Relaxed point defects in HfGeRu2 (Fm-3m)

Each is one defect in a periodic cell, named by the atoms that it adds and removes. Nearby atoms may have rearranged, and its site needn't be the most stable one. Unless it was free, the lattice is the bulk crystal's, which may come from another functional.

One interstitial Hf atom (Ge13Hf14Ru26, charge +1, atomic moments summing to 3 μB), loosely relaxed in r2SCAN:
53
Lattice="9.323 -3.1077 0 0 -9.323 -3.1077 -3.1077 0 -9.323" pbc="T T T"
Ru 4.707 -10.912 -10.889
Ru -1.587 -7.826 -10.917
Ru 1.551 -7.763 -10.859
Ru 4.72 -7.708 -10.702
Hf -0.024 -9.338 -9.379
Ge -0.029 -6.235 -9.405
Ge 3.132 -3.125 -9.361
Ge 3.075 -9.377 -9.292
Hf 6.177 -9.396 -9.313
Hf 3.059 -6.215 -9.344
Ge 6.245 -6.208 -9.334
Hf -0.012 -3.129 -9.32
Ru -1.585 -4.695 -7.853
Ru 1.503 -4.699 -7.874
Ru 4.647 -4.687 -7.856
Ru 4.562 -10.985 -7.83
Ru -1.606 -7.834 -7.84
Ru 1.537 -7.824 -7.823
Ru 4.642 -7.796 -7.768
Ru -1.562 -1.579 -7.827
Ru 1.557 -1.533 -7.759
Hf -0.097 -6.347 -6.375
Hf 3.075 -3.137 -6.402
Ge 0.002 -9.376 -6.253
Ge 6.214 -9.312 -6.263
Ge 3.136 -6.273 -6.283
Hf 6.2 -6.24 -6.292
Ge 6.172 -3.161 -6.269
Ge -0.028 -3.099 -6.306
Hf 3.097 -9.304 -6.25
Ru 1.379 -4.898 -4.977
Ru 7.798 -7.773 -4.834
Ru 4.645 -4.714 -4.775
Ru 7.825 -10.899 -4.683
Ru 1.55 -7.841 -4.735
Ru 4.694 -7.718 -4.689
Ru 7.73 -4.677 -4.733
Ru 1.45 -1.569 -4.735
Ru 5.133 -10.352 -4.159
Hf 2.597 -3.574 -3.53
Hf 3.094 -6.38 -3.155
Ge 0.064 -6.258 -3.161
Ge 6.137 -6.158 -3.183
Hf 6.279 -3.138 -3.16
Ge 3.055 -9.332 -3.105
Hf -0.207 -3.165 -3.141
Hf 6.525 -9.046 -2.921
Ge 4.004 -2.286 -2.318
Ru 4.567 -4.712 -1.685
Ru 1.499 -1.665 -1.663
Ru 7.728 -4.683 -1.583
Ru 1.472 -4.758 -1.525
Hf -0.002 -0.034 -0.069

One interstitial Hf atom (Ge13Hf14Ru26, charge -1, atomic moments summing to 1 μB), loosely relaxed in r2SCAN:
53
Lattice="9.323 -3.1077 0 0 -9.323 -3.1077 -3.1077 0 -9.323" pbc="T T T"
Hf 5.94 -12.176 -12.213
Ru -1.528 -7.775 -10.874
Ru 1.578 -7.818 -10.916
Ru 4.664 -7.78 -10.924
Ru 4.585 -10.712 -10.828
Hf 0.05 -9.359 -9.352
Hf 6.279 -9.315 -9.392
Ge 0.032 -6.239 -9.396
Ge 3.02 -3.167 -9.442
Ge 3.088 -9.316 -9.33
Hf 3.112 -6.264 -9.349
Ge 6.174 -6.299 -9.346
Hf -0.019 -3.116 -9.34
Ru 4.747 -10.864 -7.897
Ru -1.51 -4.725 -7.857
Ru 1.544 -1.578 -7.869
Ru -1.5 -7.787 -7.83
Ru 1.554 -7.8 -7.8
Ru 4.692 -7.804 -7.828
Ru 4.659 -4.77 -7.8
Ru 1.543 -4.71 -7.844
Ru -1.512 -1.568 -7.654
Hf 3.133 -3.148 -6.438
Ge 6.221 -9.388 -6.286
Hf 3.143 -9.264 -6.294
Hf -0.01 -6.252 -6.271
Hf 6.35 -6.337 -6.325
Ge 0.049 -9.37 -6.179
Ge 3.092 -6.236 -6.244
Ge 0.045 -3.118 -6.247
Ge 6.296 -3.147 -6.206
Ru 4.919 -4.901 -4.871
Ru 4.703 -10.976 -4.813
Ru 4.679 -7.852 -4.753
Ru 1.505 -4.693 -4.785
Ru 1.678 -1.643 -4.773
Ru 7.741 -10.85 -4.699
Ru 7.775 -7.801 -4.682
Ru 1.526 -7.724 -4.689
Ru 7.867 -4.702 -4.683
Hf 3.525 -3.563 -3.603
Hf 6.187 -9.332 -3.182
Hf 3.13 -6.393 -3.178
Ge 0.037 -6.15 -3.187
Hf 6.384 -3.134 -3.175
Ge 3.076 -9.381 -3.148
Ge 6.261 -6.255 -3.117
Hf -0.045 -3.129 -3.136
Ge 2.251 -2.166 -2.346
Ru 1.651 -4.7 -1.692
Ru 4.687 -4.759 -1.6
Ru 7.661 -4.679 -1.56
Ru 1.002 -1.192 -0.944

One interstitial Hf atom (Ge13Hf14Ru26, charge -3, atomic moments summing to 1 μB), loosely relaxed in r2SCAN:
53
Lattice="9.323 -3.1077 0 0 -9.323 -3.1077 -3.1077 0 -9.323" pbc="T T T"
Ru 4.706 -10.897 -10.92
Ru -1.594 -7.817 -10.909
Ru 1.565 -7.761 -10.869
Ru 4.713 -7.732 -10.727
Hf -0.023 -9.308 -9.361
Ge -0.03 -6.205 -9.41
Hf 3.061 -6.205 -9.371
Ge 3.078 -3.092 -9.392
Ge 3.073 -9.362 -9.285
Hf 6.176 -9.392 -9.313
Ge 6.261 -6.207 -9.321
Hf -0.008 -3.099 -9.27
Ru 4.527 -11 -7.853
Ru 1.52 -4.684 -7.908
Ru 4.665 -4.698 -7.862
Ru -1.643 -7.832 -7.837
Ru 1.549 -7.769 -7.84
Ru 4.664 -7.78 -7.778
Ru -1.592 -4.703 -7.814
Ru -1.55 -1.547 -7.789
Ru 1.543 -1.516 -7.697
Hf -0.137 -6.381 -6.397
Hf 3.093 -3.128 -6.408
Ge 3.201 -6.291 -6.329
Hf 6.245 -6.234 -6.28
Ge 6.167 -3.154 -6.266
Ge 0.01 -9.362 -6.229
Ge 6.177 -9.359 -6.211
Hf 3.136 -9.288 -6.228
Ge 0.115 -3.109 -6.165
Ru 1.441 -5.093 -5.108
Ru 7.822 -7.794 -4.81
Ru 4.674 -4.715 -4.775
Ru 7.848 -10.932 -4.697
Ru 1.573 -7.911 -4.707
Ru 4.709 -7.684 -4.702
Ru 7.736 -4.65 -4.722
Ru 1.462 -1.432 -4.662
Ru 5.085 -10.402 -4.198
Hf 2.453 -3.649 -3.674
Ge 0.131 -6.179 -3.179
Ge 6.135 -6.153 -3.181
Ge 3.094 -9.364 -3.128
Hf 3.089 -6.373 -3.144
Hf -0.205 -3.126 -3.122
Hf 6.229 -3.116 -3.136
Hf 6.491 -9.092 -2.959
Ge 3.865 -2.363 -2.362
Ru 4.531 -4.714 -1.702
Ru 1.478 -1.681 -1.662
Ru 7.71 -4.669 -1.581
Ru 1.47 -4.705 -1.451
Hf 0.005 -0.037 -0.057

One interstitial Ge atom (Ge14Hf13Ru26, charge +2), loosely relaxed in r2SCAN:
53
Lattice="9.323 -3.1077 0 0 -9.323 -3.1077 -3.1077 0 -9.323" pbc="T T T"
Ru -1.621 -7.84 -10.966
Ru 1.624 -7.844 -10.958
Ru 4.661 -7.777 -10.981
Ru 4.629 -10.91 -10.91
Ge 3.017 -9.364 -9.329
Hf -0.005 -9.311 -9.337
Hf 5.865 -9.324 -9.326
Ge -1.043 -6.204 -9.346
Ge 1.044 -6.23 -9.311
Hf 3.459 -6.218 -9.33
Ge 6.309 -6.178 -9.329
Hf 0.009 -3.124 -9.32
Ge 3.131 -3.102 -9.335
Ru -1.54 -1.55 -7.769
Ru 1.543 -1.561 -7.781
Ru 4.615 -10.9 -7.734
Ru -1.613 -7.826 -7.712
Ru 1.622 -7.848 -7.693
Ru 4.665 -7.766 -7.677
Ru -1.619 -4.591 -7.7
Ru 1.625 -4.594 -7.691
Ru 4.697 -4.633 -7.747
Ge 0.023 -9.323 -6.227
Hf 3.125 -9.349 -6.161
Ge 6.2 -9.326 -6.185
Hf 0.011 -6.215 -6.227
Ge 3.13 -6.206 -6.168
Hf 6.205 -6.183 -6.175
Ge 0.002 -3.082 -6.222
Hf 3.115 -3.091 -6.188
Ge 6.195 -3.116 -6.215
Ru 7.779 -10.888 -4.698
Ru 1.559 -7.766 -4.657
Ru 7.776 -7.771 -4.69
Ru 1.551 -4.67 -4.677
Ru 7.768 -4.636 -4.685
Ru 1.548 -1.536 -4.662
Ru 4.666 -10.908 -4.648
Ru 4.657 -7.771 -4.644
Ru 4.655 -4.654 -4.637
Hf 6.228 -9.36 -3.159
Ge -0.02 -6.229 -3.167
Hf -0.014 -3.086 -3.174
Ge 3.109 -9.352 -3.112
Hf 3.101 -6.22 -3.108
Ge 6.233 -6.215 -3.148
Ge 3.087 -3.113 -3.108
Hf 6.216 -3.11 -3.113
Ru 1.488 -4.587 -1.642
Ru 4.723 -4.609 -1.622
Ru 7.818 -4.643 -1.599
Ru 1.564 -1.576 -1.565
Hf -0.004 -0.02 -0.04

One interstitial Ge atom (Ge14Hf13Ru26, charge +4), loosely relaxed in r2SCAN:
53
Lattice="9.323 -3.1077 0 0 -9.323 -3.1077 -3.1077 0 -9.323" pbc="T T T"
Ru -1.617 -7.866 -10.985
Ru 4.703 -7.785 -11.005
Ru 4.675 -10.912 -10.931
Ru 1.661 -7.808 -10.915
Ge -1.016 -6.266 -9.436
Ge 3.047 -9.384 -9.348
Hf 0.035 -9.321 -9.347
Hf 5.877 -9.318 -9.33
Hf 3.54 -6.243 -9.347
Ge 6.37 -6.175 -9.328
Hf 0.057 -3.13 -9.327
Ge 3.178 -3.101 -9.343
Ge 1.108 -6.187 -9.239
Ru -1.57 -4.644 -7.76
Ru -1.497 -1.563 -7.786
Ru 1.588 -1.566 -7.78
Ru 4.669 -10.9 -7.731
Ru -1.585 -7.808 -7.745
Ru 1.696 -7.847 -7.712
Ru 4.714 -7.776 -7.671
Ru 1.708 -4.587 -7.69
Ru 4.742 -4.647 -7.742
Hf 3.169 -9.366 -6.157
Ge 0.059 -9.327 -6.24
Ge 6.255 -9.335 -6.185
Hf 0.061 -6.227 -6.239
Ge 3.186 -6.208 -6.16
Hf 6.262 -6.202 -6.19
Ge 0.053 -3.093 -6.229
Hf 3.18 -3.087 -6.181
Ge 6.237 -3.135 -6.223
Ru 7.817 -10.888 -4.716
Ru 1.594 -7.775 -4.667
Ru 7.825 -7.782 -4.707
Ru 1.606 -4.677 -4.684
Ru 7.817 -4.641 -4.705
Ru 1.596 -1.533 -4.669
Ru 4.707 -10.921 -4.646
Ru 4.699 -7.778 -4.643
Ru 4.706 -4.67 -4.635
Hf 6.26 -9.358 -3.159
Ge 0.016 -6.246 -3.19
Ge 6.267 -6.224 -3.164
Hf 0.03 -3.085 -3.191
Ge 3.148 -9.359 -3.121
Hf 3.14 -6.228 -3.113
Ge 3.139 -3.126 -3.111
Hf 6.262 -3.118 -3.121
Ru 7.852 -4.66 -1.62
Ru 1.503 -4.607 -1.639
Ru 4.783 -4.644 -1.606
Ru 1.605 -1.595 -1.575
Hf 0.021 -0.042 -0.065

One interstitial Ge atom (Ge14Hf13Ru26, charge -2), loosely relaxed in r2SCAN:
53
Lattice="9.323 -3.1077 0 0 -9.323 -3.1077 -3.1077 0 -9.323" pbc="T T T"
Ru 1.621 -7.85 -11.192
Ru 4.641 -10.919 -10.928
Ru -1.599 -7.767 -10.905
Ru 4.665 -7.771 -10.945
Ge 1.011 -6.561 -9.364
Hf 5.907 -9.342 -9.337
Hf 0.037 -9.248 -9.342
Ge 2.967 -9.224 -9.336
Ge 6.362 -6.319 -9.322
Hf 3.418 -6.201 -9.321
Ge -1.009 -5.873 -9.292
Hf -0.034 -3.186 -9.315
Ge 3.09 -3.154 -9.336
Hf -3.096 -0.035 -9.315
Ru 1.603 -4.667 -7.751
Ru 1.537 -1.573 -7.802
Ru 4.616 -10.902 -7.737
Ru -1.59 -7.77 -7.717
Ru 4.661 -7.771 -7.714
Ru 4.686 -4.624 -7.73
Ru -1.534 -1.537 -7.747
Ru 1.574 -7.81 -7.48
Ru -1.618 -4.584 -7.468
Hf 3.118 -9.366 -6.154
Ge 0.015 -9.316 -6.198
Ge 6.205 -9.325 -6.186
Ge 3.113 -6.227 -6.188
Hf 6.187 -6.145 -6.151
Ge 0.007 -3.08 -6.216
Hf 3.099 -3.077 -6.234
Ge 6.238 -3.066 -6.214
Hf -0.011 -6.212 -6.144
Ru 1.553 -4.641 -4.769
Ru 4.658 -10.946 -4.652
Ru 7.784 -10.923 -4.678
Ru 4.672 -7.801 -4.748
Ru 4.65 -4.618 -4.657
Ru 7.776 -4.598 -4.681
Ru 1.554 -1.517 -4.681
Ru 1.556 -7.794 -4.565
Ru 7.762 -7.741 -4.587
Hf 6.247 -9.398 -3.184
Hf 3.121 -6.223 -3.191
Hf -0.008 -3.068 -3.18
Ge 3.103 -9.354 -3.119
Ge -0.004 -6.208 -3.147
Ge 6.227 -6.217 -3.149
Ge 3.095 -3.12 -3.135
Hf 6.217 -3.11 -3.113
Ru 1.537 -4.627 -1.854
Ru 4.7 -4.666 -1.617
Ru 7.817 -4.642 -1.596
Ru 1.558 -1.595 -1.547

One interstitial Ge atom (Ge14Hf13Ru26, charge -4), loosely relaxed in r2SCAN:
53
Lattice="9.323 -3.1077 0 0 -9.323 -3.1077 -3.1077 0 -9.323" pbc="T T T"
Hf 6.101 -12.346 -12.337
Ru 1.554 -7.739 -10.965
Ru 4.677 -10.745 -10.909
Ru -1.56 -7.732 -10.929
Ru 4.68 -7.741 -10.921
Ge 3.1 -3.116 -9.464
Hf 0.021 -9.301 -9.407
Ge 3.117 -9.311 -9.377
Hf 3.076 -6.266 -9.37
Ge 0.005 -6.245 -9.391
Hf 6.22 -9.334 -9.344
Ge 6.145 -6.277 -9.306
Hf -0.023 -3.123 -9.065
Ru 4.732 -10.892 -7.868
Ru 1.571 -1.488 -7.926
Ru -1.532 -7.801 -7.834
Ru 1.543 -7.834 -7.806
Ru 4.638 -7.836 -7.79
Ru 1.539 -4.781 -7.81
Ru 4.641 -4.8 -7.826
Ru -1.581 -4.739 -7.77
Ru -1.578 -1.539 -7.663
Hf 3.131 -3.126 -6.587
Hf -0.033 -6.317 -6.275
Ge 0.092 -9.447 -6.217
Hf 3.044 -9.445 -6.221
Ge 6.207 -9.345 -6.249
Hf 6.244 -6.282 -6.249
Ge 3.096 -6.231 -6.207
Ge -0.04 -3.112 -6.179
Ge 6.258 -3.125 -6.236
Ru 1.601 -1.555 -4.944
Ru 4.903 -10.874 -4.758
Ru 1.286 -4.735 -4.789
Ru 7.835 -10.87 -4.673
Ru 1.558 -7.784 -4.676
Ru 4.604 -7.798 -4.724
Ru 7.719 -7.771 -4.694
Ru 4.99 -4.713 -4.705
Ru 7.904 -4.669 -4.674
Ge 3.133 -3.432 -4.16
Ge 3.074 -9.364 -3.192
Hf 6.229 -9.274 -3.168
Ge 0.007 -6.177 -3.165
Hf 3.113 -6.17 -3.212
Hf 6.324 -3.119 -3.151
Ge 6.278 -6.204 -3.136
Hf 0.068 -3.046 -3.106
Ge 2.933 -2.741 -2.141
Ru 4.643 -4.659 -1.551
Ru 1.537 -4.714 -1.521
Ru 7.686 -4.679 -1.544
Ru 1.22 -1.454 -1.213

One interstitial Ge atom (Ge14Hf13Ru26, charge +3, atomic moments summing to 1 μB), loosely relaxed in r2SCAN:
53
Lattice="9.323 -3.1077 0 0 -9.323 -3.1077 -3.1077 0 -9.323" pbc="T T T"
Ru -1.639 -7.837 -10.959
Ru 4.66 -7.775 -10.989
Ru 4.63 -10.906 -10.914
Ru 1.629 -7.83 -10.939
Ge -1.057 -6.213 -9.364
Ge 3.008 -9.373 -9.332
Hf -0.007 -9.312 -9.339
Hf 5.85 -9.317 -9.325
Ge 1.059 -6.222 -9.294
Hf 3.475 -6.225 -9.332
Ge 6.318 -6.169 -9.325
Hf 0.009 -3.123 -9.319
Ge 3.132 -3.098 -9.335
Ru -1.54 -1.55 -7.771
Ru 1.543 -1.561 -7.779
Ru 4.618 -10.897 -7.731
Ru -1.623 -7.811 -7.725
Ru 1.635 -7.839 -7.701
Ru 4.666 -7.767 -7.67
Ru -1.625 -4.606 -7.72
Ru 1.642 -4.597 -7.698
Ru 4.696 -4.636 -7.743
Hf 3.123 -9.352 -6.155
Ge 0.02 -9.32 -6.229
Ge 6.202 -9.326 -6.18
Hf 0.013 -6.215 -6.229
Ge 3.132 -6.204 -6.161
Hf 6.208 -6.185 -6.176
Ge 0.005 -3.084 -6.223
Hf 3.119 -3.09 -6.183
Ge 6.194 -3.121 -6.215
Ru 7.779 -10.885 -4.702
Ru 1.556 -7.765 -4.657
Ru 7.779 -7.771 -4.695
Ru 1.555 -4.669 -4.677
Ru 7.77 -4.633 -4.689
Ru 1.549 -1.532 -4.662
Ru 4.664 -10.911 -4.644
Ru 4.655 -7.77 -4.639
Ru 4.655 -4.657 -4.632
Hf 6.226 -9.358 -3.159
Ge -0.021 -6.231 -3.173
Ge 6.23 -6.215 -3.153
Hf -0.012 -3.082 -3.178
Ge 3.106 -9.35 -3.112
Hf 3.098 -6.22 -3.106
Ge 3.091 -3.116 -3.106
Hf 6.217 -3.11 -3.113
Ru 1.476 -4.596 -1.633
Ru 4.733 -4.624 -1.609
Ru 7.815 -4.646 -1.602
Ru 1.563 -1.581 -1.565
Hf -0.009 -0.022 -0.044

One interstitial Ge atom (Ge14Hf13Ru26, charge +1, atomic moments summing to 1.1 μB), loosely relaxed in r2SCAN:
53
Lattice="9.323 -3.1077 0 0 -9.323 -3.1077 -3.1077 0 -9.323" pbc="T T T"
Ru -1.625 -7.839 -10.962
Ru 1.625 -7.849 -10.964
Ru 4.659 -7.774 -10.981
Ru 4.627 -10.91 -10.912
Ge 3.012 -9.363 -9.33
Hf -0.006 -9.315 -9.342
Hf 5.866 -9.323 -9.328
Ge -1.045 -6.199 -9.342
Ge 1.046 -6.235 -9.315
Hf 3.458 -6.219 -9.329
Ge 6.314 -6.179 -9.327
Hf 0.009 -3.121 -9.315
Ge 3.129 -3.103 -9.335
Ru -1.54 -1.551 -7.769
Ru 1.543 -1.561 -7.781
Ru 4.611 -10.898 -7.734
Ru 1.614 -7.858 -7.693
Ru -1.609 -7.84 -7.719
Ru 4.666 -7.768 -7.677
Ru -1.621 -4.586 -7.693
Ru 1.628 -4.595 -7.695
Ru 4.7 -4.632 -7.746
Ge 0.022 -9.324 -6.229
Hf 3.124 -9.348 -6.162
Ge 6.205 -9.327 -6.189
Hf 0.01 -6.219 -6.233
Ge 3.123 -6.209 -6.169
Hf 6.205 -6.184 -6.175
Ge 0.001 -3.085 -6.224
Hf 3.114 -3.093 -6.19
Ge 6.199 -3.116 -6.215
Ru 4.668 -10.904 -4.651
Ru 7.78 -10.887 -4.696
Ru 1.563 -7.767 -4.655
Ru 7.777 -7.772 -4.689
Ru 1.547 -4.668 -4.68
Ru 7.766 -4.641 -4.683
Ru 1.547 -1.545 -4.664
Ru 4.656 -7.77 -4.644
Ru 4.653 -4.655 -4.638
Hf 6.229 -9.359 -3.16
Ge -0.012 -6.226 -3.165
Hf -0.013 -3.087 -3.171
Ge 3.109 -9.349 -3.11
Hf 3.101 -6.216 -3.102
Ge 6.228 -6.214 -3.145
Ge 3.088 -3.112 -3.106
Hf 6.217 -3.11 -3.113
Ru 1.497 -4.576 -1.641
Ru 4.72 -4.596 -1.615
Ru 7.822 -4.645 -1.599
Ru 1.564 -1.567 -1.563
Hf -0.003 -0.019 -0.037

One interstitial Ge atom (Ge14Hf13Ru26, charge -1, atomic moments summing to 1 μB), loosely relaxed in r2SCAN:
53
Lattice="9.323 -3.1077 0 0 -9.323 -3.1077 -3.1077 0 -9.323" pbc="T T T"
Ru 1.625 -7.857 -11.088
Ru 4.638 -10.918 -10.923
Ru -1.595 -7.768 -10.917
Ru 4.657 -7.772 -10.943
Ge 0.982 -6.431 -9.353
Hf 0.015 -9.272 -9.343
Ge 3.003 -9.301 -9.337
Hf 5.872 -9.34 -9.327
Ge 6.352 -6.31 -9.322
Hf 3.424 -6.203 -9.323
Ge -1.068 -5.872 -9.304
Hf -0.036 -3.185 -9.32
Ge 3.1 -3.141 -9.338
Hf -3.091 -0.029 -9.325
Ru 1.534 -1.576 -7.795
Ru -1.538 -1.547 -7.752
Ru 4.615 -10.906 -7.734
Ru -1.586 -7.767 -7.726
Ru 4.656 -7.766 -7.691
Ru 1.613 -4.644 -7.747
Ru 4.693 -4.624 -7.74
Ru 1.61 -7.84 -7.583
Ru -1.624 -4.585 -7.458
Hf 3.124 -9.371 -6.154
Ge 0.021 -9.315 -6.211
Ge 6.208 -9.325 -6.175
Hf 0.006 -6.223 -6.172
Ge 3.12 -6.221 -6.189
Ge 0.006 -3.088 -6.212
Hf 3.107 -3.086 -6.227
Ge 6.233 -3.074 -6.219
Hf 6.183 -6.15 -6.144
Ru 1.559 -4.654 -4.769
Ru 4.661 -10.942 -4.651
Ru 7.787 -10.913 -4.677
Ru 4.669 -7.804 -4.699
Ru 4.656 -4.624 -4.651
Ru 7.771 -4.601 -4.687
Ru 1.552 -1.526 -4.679
Ru 1.568 -7.793 -4.606
Ru 7.761 -7.755 -4.59
Hf 6.239 -9.391 -3.168
Ge -0.004 -6.209 -3.156
Hf 3.125 -6.229 -3.175
Hf -0.018 -3.065 -3.185
Ge 3.104 -9.36 -3.111
Ge 6.232 -6.22 -3.142
Ge 3.095 -3.118 -3.138
Hf 6.229 -3.104 -3.115
Ru 1.526 -4.613 -1.865
Ru 4.715 -4.65 -1.628
Ru 7.82 -4.639 -1.591
Ru 1.555 -1.591 -1.554

One interstitial Ge atom (Ge14Hf13Ru26, charge -3, atomic moments summing to 1 μB), loosely relaxed in r2SCAN:
53
Lattice="9.323 -3.1077 0 0 -9.323 -3.1077 -3.1077 0 -9.323" pbc="T T T"
Ru 4.685 -10.824 -10.926
Ru 4.65 -7.767 -10.893
Ru -1.556 -7.744 -10.93
Ru 1.554 -7.741 -10.933
Hf 0.016 -9.298 -9.37
Hf 6.215 -9.337 -9.358
Ge -0.006 -6.237 -9.385
Ge 3.142 -3.12 -9.441
Ge 3.112 -9.329 -9.328
Hf 3.088 -6.267 -9.344
Ge 6.17 -6.234 -9.349
Hf -0.005 -3.121 -9.054
Ru 4.71 -10.884 -7.861
Ru 4.665 -4.73 -7.859
Ru -1.548 -7.798 -7.822
Ru 1.553 -7.824 -7.784
Ru 4.663 -7.821 -7.788
Ru 1.549 -4.766 -7.788
Ru -1.579 -4.74 -7.792
Ru -1.559 -1.512 -7.752
Ru 1.556 -1.474 -7.82
Hf 3.111 -3.121 -6.553
Ge -0.011 -9.358 -6.251
Hf -0.028 -6.293 -6.271
Hf 6.253 -6.275 -6.291
Ge 6.257 -3.114 -6.262
Hf 3.102 -9.397 -6.197
Ge 6.214 -9.35 -6.241
Ge 3.121 -6.207 -6.199
Ge -0.037 -3.121 -6.166
Ru 4.979 -4.717 -4.769
Ru 1.55 -1.553 -4.753
Ru 7.85 -10.884 -4.685
Ru 4.955 -10.834 -4.663
Ru 1.584 -7.787 -4.683
Ru 4.629 -7.777 -4.711
Ru 7.683 -7.789 -4.71
Ru 1.255 -4.73 -4.726
Ru 7.861 -4.667 -4.717
Ge 3.129 -3.461 -4.155
Ge 3.093 -9.356 -3.195
Ge -0.002 -6.215 -3.152
Hf 3.111 -6.167 -3.197
Hf 6.28 -3.121 -3.153
Hf 9.284 -12.399 -3.105
Hf 6.241 -9.27 -3.122
Ge 6.222 -6.207 -3.146
Hf -0.071 -3.121 -3.135
Ge 3.085 -2.783 -2.134
Ru 7.671 -4.681 -1.57
Ru 1.502 -4.68 -1.532
Ru 4.662 -4.689 -1.531
Ru 1.234 -1.528 -1.523

One interstitial Ge atom (Ge14Hf13Ru26, charge -5, atomic moments summing to 1 μB), loosely relaxed in r2SCAN:
53
Lattice="9.323 -3.1077 0 0 -9.323 -3.1077 -3.1077 0 -9.323" pbc="T T T"
Hf 6.102 -12.365 -12.327
Ru 1.549 -7.727 -10.98
Ru 4.687 -10.721 -10.916
Ru -1.572 -7.71 -10.935
Ru 4.702 -7.724 -10.933
Ge 3.114 -3.118 -9.471
Hf 0.004 -9.283 -9.437
Ge 3.135 -9.294 -9.399
Hf 3.085 -6.274 -9.382
Ge 0.006 -6.23 -9.388
Hf 6.217 -9.325 -9.322
Ge 6.139 -6.298 -9.274
Hf -0.031 -3.123 -9.02
Ru 4.723 -10.902 -7.87
Ru -1.54 -7.809 -7.854
Ru 1.555 -4.782 -7.855
Ru 1.587 -1.474 -7.945
Ru 1.541 -7.834 -7.831
Ru 4.622 -7.846 -7.767
Ru 4.641 -4.83 -7.818
Ru -1.607 -4.724 -7.709
Ru -1.606 -1.55 -7.637
Hf 3.152 -3.132 -6.611
Hf -0.05 -6.354 -6.311
Ge 0.122 -9.487 -6.208
Hf 3.027 -9.493 -6.221
Ge 6.2 -9.33 -6.236
Ge 3.074 -6.262 -6.218
Hf 6.212 -6.262 -6.2
Ge -0.046 -3.112 -6.169
Ge 6.235 -3.124 -6.233
Ru 1.597 -1.498 -5.011
Ru 1.295 -4.828 -4.919
Ru 4.944 -10.863 -4.758
Ru 7.856 -10.868 -4.661
Ru 1.545 -7.842 -4.67
Ru 4.579 -7.781 -4.709
Ru 7.74 -7.751 -4.676
Ru 7.902 -4.673 -4.668
Ru 4.922 -4.645 -4.658
Ge 3.001 -3.369 -4.172
Ge 3.075 -9.376 -3.199
Hf 6.243 -9.255 -3.173
Ge 0.034 -6.151 -3.166
Hf 3.076 -6.138 -3.213
Ge 6.281 -6.181 -3.136
Hf 0.154 -3.062 -3.139
Hf 6.346 -3.113 -3.148
Ge 3.009 -2.77 -2.108
Ru 4.66 -4.664 -1.561
Ru 7.712 -4.685 -1.549
Ru 1.539 -4.677 -1.429
Ru 1.245 -1.528 -1.199

Ru in place of one Hf atom (Ge13Hf12Ru27, charge +1, atomic moments summing to 3 μB), relaxed in r2SCAN:
52
Lattice="9.323 -3.1077 0 0 -9.323 -3.1077 -3.1077 0 -9.323" pbc="T T T"
Ru 4.699 -10.921 -10.915
Ru -1.593 -7.82 -10.926
Ru 1.56 -7.769 -10.874
Ru 4.658 -7.77 -10.879
Hf -0.004 -9.321 -9.329
Ge 3.112 -9.325 -9.321
Hf 6.217 -9.338 -9.334
Ge 0 -6.216 -9.321
Hf 3.113 -6.208 -9.323
Ge 6.214 -6.232 -9.316
Hf -0.007 -3.104 -9.321
Ge 3.086 -3.113 -9.322
Ru 4.657 -10.88 -7.767
Ru -1.551 -7.77 -7.763
Ru 1.549 -7.769 -7.776
Ru 4.667 -7.773 -7.772
Ru -1.561 -4.673 -7.776
Ru 1.552 -4.662 -7.759
Ru 4.676 -4.636 -7.798
Ru 1.557 -1.557 -7.775
Ru -1.563 -1.517 -7.799
Ge 0.005 -9.316 -6.229
Hf 3.104 -9.321 -6.212
Ge 6.221 -9.324 -6.21
Hf -0.002 -6.223 -6.204
Ge 3.108 -6.215 -6.216
Hf 6.218 -6.208 -6.227
Ge -0.006 -3.108 -6.22
Hf 3.112 -3.11 -6.218
Ge 6.211 -3.116 -6.201
Ru 4.658 -10.874 -4.656
Ru 4.663 -7.769 -4.672
Ru 7.776 -7.759 -4.655
Ru 1.549 -4.658 -4.659
Ru 4.666 -4.662 -4.655
Ru 7.766 -4.661 -4.668
Ru 1.558 -1.551 -4.664
Ru 7.778 -10.914 -4.632
Ru 1.539 -7.795 -4.632
Ge 3.13 -9.318 -3.109
Hf 6.222 -9.327 -3.109
Ge 0.001 -6.199 -3.115
Hf 3.102 -6.223 -3.108
Ge 6.215 -6.216 -3.11
Hf -0.001 -3.093 -3.096
Ge 3.103 -3.106 -3.109
Hf 6.219 -3.111 -3.102
Ru 1.558 -4.661 -1.552
Ru 4.655 -4.662 -1.556
Ru 7.809 -4.611 -1.504
Ru 1.516 -1.511 -1.516
Ru 0 0 0
